Relaxed point defects in SnGeTi2Ru4 (P4/mmm)

Each is one defect in a periodic cell, named by the atoms that it adds and removes. Nearby atoms may have rearranged, and its site needn't be the most stable one. Unless it was free, the lattice is the bulk crystal's, which may come from another functional.

Ru in place of one Sn atom (Ge18Ru73Sn17Ti36, charge -4), relaxed in r2SCAN:
144
Lattice="-4.3432 -13.0295 0 -8.6863 8.6863 -6.1623 4.3432 4.3432 -12.3245" pbc="T T T"
Ru -6.518 4.343 -16.89
Ru -4.337 6.534 -16.905
Ru -6.555 0.002 -16.833
Ru -4.337 10.901 -16.729
Ge -6.5 -2.175 -15.373
Ti -8.672 0.011 -15.382
Ti -4.351 0 -15.405
Ge -6.502 2.179 -15.395
Ti -4.334 4.35 -15.412
Ge -6.507 6.52 -15.421
Ge -2.163 6.522 -15.408
Ti -4.337 8.696 -15.393
Ti -0.003 8.684 -15.404
Ru -2.164 -4.349 -13.925
Ru -4.338 -2.179 -13.9
Ru -6.493 0.007 -13.876
Ru -2.158 0 -13.915
Ru -8.678 2.183 -13.886
Ru -4.331 2.175 -13.911
Ru 0.006 2.182 -13.938
Ru -6.501 4.346 -13.914
Ru -2.147 4.346 -13.913
Ru -4.334 6.508 -13.917
Ru 0.007 6.499 -13.929
Ru -6.508 8.683 -13.908
Ru -2.154 8.682 -13.896
Ru -8.676 -2.181 -13.844
Ti -2.041 -6.701 -12.326
Sn -4.309 -4.374 -12.321
Sn -0.004 -4.389 -12.323
Ti -10.85 -2.163 -12.312
Ti -6.505 -2.174 -12.309
Ti -2.155 -2.186 -12.327
Sn -8.678 0.004 -12.303
Sn -4.322 0.001 -12.316
Sn 0.04 0.034 -12.331
Ti -6.503 2.173 -12.318
Ti -2.135 2.179 -12.329
Ti 2.368 2.367 -12.326
Ru 4.249 4.244 -12.324
Sn -8.683 4.342 -12.335
Sn -4.324 4.343 -12.327
Sn 0.095 4.334 -12.328
Ti -6.51 6.516 -12.337
Ti -2.139 6.502 -12.325
Sn -4.326 8.673 -12.314
Ru 0.009 -2.172 -10.754
Ru -6.502 8.689 -10.762
Ru 0.009 -6.556 -10.679
Ru -4.333 -6.53 -10.72
Ru -2.162 -4.355 -10.724
Ru -6.499 -4.349 -10.727
Ru -8.676 -2.169 -10.715
Ru -4.332 -2.178 -10.731
Ru -6.504 0.003 -10.722
Ru -2.153 -0.002 -10.744
Ru 2.188 0.007 -10.721
Ru -8.68 2.176 -10.727
Ru -4.327 2.175 -10.731
Ru 0.016 2.184 -10.721
Ru -6.503 4.341 -10.746
Ru -2.147 4.343 -10.74
Ru -4.332 6.512 -10.737
Ru 2.214 4.345 -10.57
Ti 0.007 -4.353 -9.254
Ge -2.163 -2.18 -9.258
Ti 0.015 0.003 -9.259
Ge -2.157 2.176 -9.254
Ti -8.688 4.354 -9.255
Ge -6.504 6.514 -9.272
Ge -2.173 -6.505 -9.215
Ti -4.343 -4.353 -9.245
Ti -8.699 -4.342 -9.235
Ge -10.854 -2.162 -9.245
Ge -6.521 -2.171 -9.235
Ti -8.693 0.009 -9.226
Ti -4.337 0.003 -9.248
Ge -6.515 2.184 -9.238
Ge 2.164 2.161 -9.196
Ti 0.008 4.344 -9.231
Ti -4.34 4.352 -9.245
Ge -2.174 6.515 -9.24
Ru -8.689 6.561 -7.922
Ru -10.899 -4.338 -7.807
Ru -2.175 -4.343 -7.753
Ru -4.352 -2.174 -7.765
Ru 0.001 -2.175 -7.777
Ru -6.523 0.009 -7.752
Ru -2.174 0.003 -7.777
Ru -4.348 2.184 -7.76
Ru -6.529 4.356 -7.767
Ru -2.188 4.352 -7.75
Ru -4.356 6.523 -7.764
Ru -2.179 -8.676 -7.683
Ru -4.356 -6.509 -7.744
Ru -6.532 -4.338 -7.746
Ru -8.696 -2.175 -7.745
Ru -10.865 0.004 -7.747
Ru -8.688 2.19 -7.741
Ru -0.007 2.175 -7.747
Sn -4.359 -8.672 -6.153
Ti -6.544 -6.506 -6.157
Ti -2.173 -6.515 -6.15
Sn -8.741 -4.349 -6.158
Sn -4.354 -4.343 -6.164
Ti -10.96 -2.273 -6.159
Ti -6.535 -2.172 -6.162
Ti -2.17 -2.165 -6.184
Sn -8.705 -0.004 -6.159
Sn -4.359 0.004 -6.183
Sn 0.002 0.005 -6.181
Ti -6.531 2.199 -6.164
Ti -2.179 2.177 -6.173
Sn -8.695 4.438 -6.164
Sn -4.379 4.375 -6.164
Ti -6.705 6.648 -6.158
Ru -6.53 -8.682 -4.581
Ru -2.172 -8.679 -4.555
Ru -8.695 -6.506 -4.557
Ru -4.349 -6.508 -4.563
Ru -6.53 -4.341 -4.576
Ru -2.177 -4.345 -4.589
Ru -8.686 -2.172 -4.567
Ru -4.351 -2.171 -4.592
Ru 0.007 -2.178 -4.642
Ru -6.524 0.005 -4.58
Ru -2.186 0.005 -4.647
Ru -4.349 2.184 -4.591
Ru 0.001 2.189 -4.597
Ru -6.53 4.351 -4.558
Ti -4.347 -8.695 -3.07
Ge -6.522 -6.52 -3.078
Ge -2.173 -6.507 -3.067
Ti -4.342 -4.338 -3.078
Ge -6.509 -2.168 -3.082
Ge -2.186 -2.181 -3.134
Ti -4.336 0.004 -3.101
Ti 0.009 0.015 -3.104
Ge -2.178 2.185 -3.109
Ru -2.131 0.004 -1.758
Ru -4.343 -10.897 -1.642
Ru -4.344 -6.517 -1.583
Ru -2.159 -4.332 -1.614
Ti -2.166 -6.496 -0.001

One Sn vacancy (Ge18Ru72Sn17Ti36, charge -4), relaxed in r2SCAN:
143
Lattice="-4.3432 -13.0295 0 -8.6863 8.6863 -6.1623 4.3432 4.3432 -12.3245" pbc="T T T"
Ru -6.569 -0.002 -16.932
Ru -6.51 4.35 -16.892
Ru -4.334 6.527 -16.897
Ru -4.341 10.915 -16.935
Ti -8.689 0.001 -15.484
Ge -6.531 -2.156 -15.43
Ti -4.391 0 -15.432
Ge -6.53 2.159 -15.431
Ti -4.341 4.348 -15.408
Ge -6.514 6.515 -15.414
Ge -2.166 6.521 -15.405
Ti -4.343 8.735 -15.435
Ru -2.178 -4.336 -13.917
Ru -8.692 -2.168 -13.912
Ru -4.358 -2.171 -13.918
Ru -6.521 0.005 -13.909
Ru -2.182 -0.003 -13.923
Ru -8.691 2.171 -13.91
Ru -4.351 2.173 -13.92
Ru -0.014 2.164 -13.92
Ru -6.515 4.343 -13.92
Ru -2.163 4.346 -13.913
Ru -4.346 6.521 -13.924
Ru -0.012 6.517 -13.919
Ru -6.513 8.69 -13.925
Ru -2.179 8.696 -13.917
Ti -2.106 -6.584 -12.325
Sn -0.001 -4.371 -12.324
Sn -4.346 -4.348 -12.325
Ti -6.525 -2.17 -12.327
Ti -2.177 -2.18 -12.331
Sn -8.69 0.002 -12.323
Sn -4.348 0.001 -12.329
Sn 0 -0.001 -12.33
Ti -6.52 2.175 -12.328
Ti -2.168 2.171 -12.332
Ti 2.239 2.239 -12.328
Sn -4.342 4.348 -12.328
Sn 0.024 4.342 -12.326
Ti -6.516 6.517 -12.327
Ti -2.171 6.519 -12.326
Sn -4.346 8.688 -12.324
Ru 0 -6.57 -10.77
Ru 2.225 4.343 -10.774
Ru -4.353 -6.511 -10.73
Ru -6.524 -4.342 -10.726
Ru -2.181 -4.339 -10.732
Ru -8.69 -2.168 -10.724
Ru -4.349 -2.169 -10.731
Ru -0.004 -2.181 -10.74
Ru -6.516 0.003 -10.728
Ru -2.177 -0.007 -10.737
Ru 2.166 -0.01 -10.736
Ru -8.683 2.179 -10.724
Ru -4.34 2.173 -10.733
Ru -0.008 2.165 -10.737
Ru -6.513 4.348 -10.731
Ru -2.165 4.341 -10.74
Ru -4.345 6.518 -10.73
Ru -6.516 8.684 -10.737
Ge -2.16 -6.531 -9.268
Ti -0.001 -4.389 -9.271
Ti 0.004 -0.005 -9.252
Ge 2.185 2.185 -9.273
Ti 0.046 4.34 -9.272
Ti -8.732 -4.341 -9.215
Ti -4.347 -4.35 -9.243
Ge -10.87 -2.186 -9.214
Ge -6.523 -2.173 -9.238
Ge -2.171 -2.181 -9.248
Ti -8.69 0.004 -9.235
Ti -4.343 -0.001 -9.243
Ge -6.515 2.181 -9.238
Ge -2.163 2.172 -9.249
Ti -4.339 4.349 -9.243
Ti -8.685 4.389 -9.215
Ge -6.526 6.53 -9.218
Ge -2.171 6.514 -9.243
Ru -4.341 -6.519 -7.756
Ru -2.173 -4.349 -7.756
Ru -4.346 -2.174 -7.754
Ru -0.003 -2.18 -7.763
Ru -10.852 0.01 -7.75
Ru -2.17 -0.004 -7.759
Ru -4.336 2.169 -7.756
Ru 0.004 2.168 -7.762
Ru -6.505 4.338 -7.754
Ru -2.162 4.341 -7.76
Ru -4.333 6.51 -7.757
Ru -2.17 -8.685 -7.749
Ru -10.911 -4.344 -7.712
Ru -6.521 -4.342 -7.747
Ru -8.677 -2.166 -7.749
Ru -6.509 0.006 -7.749
Ru -8.682 2.181 -7.747
Ru -8.686 6.569 -7.716
Sn -4.339 -8.689 -6.162
Ti -6.515 -6.52 -6.161
Ti -2.17 -6.518 -6.16
Sn -8.71 -4.343 -6.16
Sn -4.344 -4.349 -6.159
Sn 0 -4.344 -6.162
Ti -10.925 -2.239 -6.159
Ti -6.517 -2.172 -6.155
Ti -2.166 -2.176 -6.158
Sn -8.686 0 -6.156
Sn -4.338 -0.002 -6.157
Sn 0.004 -0.003 -6.163
Ti -6.509 2.179 -6.156
Ti -2.161 2.169 -6.159
Ti 2.172 2.171 -6.162
Sn -4.34 4.347 -6.162
Sn -8.684 4.37 -6.163
Ti -6.58 6.583 -6.162
Ru -6.507 -8.697 -4.57
Ru -2.172 -8.69 -4.562
Ru -8.673 -6.518 -4.568
Ru -4.339 -6.522 -4.563
Ru -6.522 -4.347 -4.573
Ru -2.17 -4.343 -4.567
Ru -8.672 -2.165 -4.566
Ru -4.334 -2.174 -4.567
Ru 0.005 -2.172 -4.577
Ru -6.504 0.002 -4.564
Ru -2.165 -0.006 -4.578
Ru -4.327 2.17 -4.569
Ru 0.006 2.167 -4.574
Ru -6.508 4.335 -4.569
Ti -4.342 -8.736 -3.052
Ge -6.52 -6.522 -3.081
Ge -2.172 -6.516 -3.072
Ti -4.345 -4.348 -3.079
Ge -6.514 -2.172 -3.081
Ge -2.156 -2.16 -3.055
Ti -4.294 -0.001 -3.055
Ge -2.155 2.155 -3.056
Ti -4.343 4.343 -3.081
Ti 0.003 -0.002 -3.003
Ru -4.345 -10.916 -1.551
Ru -4.352 -6.528 -1.589
Ru -2.176 -4.351 -1.595
Ru -2.117 0.001 -1.554
Ti -2.171 -6.515 0

One Ge vacancy (Ge17Ru72Sn18Ti36, charge -4), relaxed in r2SCAN:
143
Lattice="-4.3432 -13.0295 0 -8.6863 8.6863 -6.1623 4.3432 4.3432 -12.3245" pbc="T T T"
Sn -8.676 0.009 -18.478
Ti -6.514 6.481 -18.458
Ru -6.513 0.003 -16.886
Ru -6.516 4.337 -16.883
Ru -4.328 6.522 -16.89
Ru -4.353 10.853 -16.897
Ge -6.512 -2.152 -15.406
Ti -8.643 0.044 -15.409
Ti -4.384 0.044 -15.405
Ge -2.188 2.172 -15.403
Ti -4.387 4.3 -15.403
Ge -6.517 6.495 -15.406
Ge -2.168 6.518 -15.4
Ti -4.343 8.687 -15.406
Ru -2.16 -4.346 -13.914
Ru -8.701 -2.178 -13.922
Ru -4.331 -2.177 -13.918
Ru -6.514 0.007 -13.929
Ru -2.163 -0.009 -13.917
Ru -8.686 2.173 -13.93
Ru -4.347 2.172 -13.926
Ru -0.003 2.17 -13.918
Ru -6.517 4.341 -13.926
Ru -2.162 4.36 -13.914
Ru -4.334 6.52 -13.915
Ru 0.009 6.518 -13.914
Ru -6.52 8.68 -13.922
Ru -2.165 8.696 -13.916
Ti -6.516 -2.137 -12.354
Ti -6.518 2.173 -12.411
Ti -2.205 2.172 -12.351
Ti -6.516 6.483 -12.353
Ti -2.138 -6.515 -12.298
Sn 0.011 -4.354 -12.316
Sn -4.341 -4.34 -12.324
Ti -2.172 -2.171 -12.325
Sn -8.677 0.011 -12.339
Sn -4.354 0.011 -12.334
Sn -0.002 -0.002 -12.326
Ti 2.17 2.168 -12.32
Sn -8.679 4.334 -12.334
Sn -4.353 4.335 -12.333
Sn 0 4.344 -12.325
Ti -2.17 6.519 -12.329
Sn -4.343 8.686 -12.329
Ru -4.34 -6.512 -10.731
Ru 0.003 -6.514 -10.724
Ru -6.516 -4.341 -10.735
Ru -2.18 -4.333 -10.732
Ru -8.684 -2.168 -10.747
Ru -4.35 -2.162 -10.734
Ru -0.013 -2.165 -10.732
Ru -6.518 0 -10.718
Ru -2.183 0.003 -10.736
Ru 2.165 -0.009 -10.733
Ru -8.686 2.174 -10.718
Ru -4.345 2.176 -10.714
Ru -0.009 2.169 -10.736
Ru -6.517 4.346 -10.717
Ru -2.178 4.345 -10.736
Ru 2.162 4.327 -10.736
Ru -4.34 6.514 -10.737
Ru -6.515 8.681 -10.743
Ge -6.516 -6.51 -9.247
Ge -2.156 -6.516 -9.246
Ti 0.041 -4.387 -9.245
Ti -8.689 -4.339 -9.249
Ti -4.345 -4.337 -9.245
Ge -10.853 -2.172 -9.242
Ge -6.522 -2.165 -9.244
Ge -2.178 -2.171 -9.247
Ti -8.686 0.001 -9.244
Ti -4.355 0.004 -9.241
Ti -0.009 -0.006 -9.248
Ge -6.519 2.173 -9.245
Ge -2.182 2.172 -9.25
Ge 2.168 2.169 -9.249
Ti -8.684 4.34 -9.238
Ti -4.35 4.346 -9.242
Ti 0 4.341 -9.249
Ge -6.515 6.516 -9.244
Ru -2.18 -8.698 -7.761
Ru -4.346 -6.515 -7.76
Ru -10.856 -4.345 -7.77
Ru -6.519 -4.34 -7.752
Ru -2.183 -4.33 -7.754
Ru -8.687 -2.173 -7.769
Ru -4.356 -2.169 -7.753
Ru -0.022 -2.167 -7.757
Ru -10.855 0.001 -7.769
Ru -2.18 0.006 -7.751
Ru -0.013 2.167 -7.758
Ru -2.172 4.346 -7.754
Ru -8.689 6.516 -7.75
Ru -4.343 6.52 -7.753
Ru -6.521 0.006 -7.74
Ru -8.688 2.169 -7.74
Ru -4.348 2.175 -7.743
Ru -6.515 4.349 -7.745
Sn -4.339 -8.684 -6.168
Ti -6.51 -6.51 -6.159
Ti -2.14 -6.517 -6.191
Sn -8.693 -4.333 -6.153
Sn -4.343 -4.343 -6.162
Ti -2.176 -2.176 -6.166
Sn -4.347 -0.002 -6.157
Sn -0.001 -0.007 -6.165
Ti -6.517 2.177 -6.152
Ti -2.172 2.172 -6.163
Ti 2.174 2.167 -6.173
Sn -8.687 4.344 -6.158
Sn -4.343 4.35 -6.16
Ti -10.855 -2.172 -6.076
Ti -6.546 -2.169 -6.134
Sn -8.696 -0.01 -6.148
Ti -6.513 6.547 -6.134
Ru -6.506 -8.692 -4.574
Ru -2.166 -8.692 -4.585
Ru -8.665 -6.518 -4.568
Ru -4.331 -6.516 -4.572
Ru -6.504 -4.356 -4.57
Ru -2.167 -4.346 -4.573
Ru -8.686 -2.173 -4.557
Ru -4.34 -2.171 -4.565
Ru 0 -2.177 -4.572
Ru -6.506 0.012 -4.564
Ru -2.171 -0.002 -4.571
Ru -4.33 2.177 -4.567
Ru 0.005 2.168 -4.582
Ru -6.509 4.35 -4.565
Ti -8.678 -8.68 -3.077
Ti -4.332 -8.69 -3.084
Ge -6.508 -6.514 -3.079
Ge -2.165 -6.52 -3.081
Ti -4.342 -4.349 -3.08
Ge -2.171 -2.176 -3.078
Ti -4.344 0.002 -3.076
Ti 0.007 -0.002 -3.083
Ge -2.162 2.171 -3.076
Ru -4.342 -10.862 -1.611
Ru -4.337 -6.524 -1.591
Ru -2.171 -4.345 -1.59
Ru -2.166 -0.001 -1.589
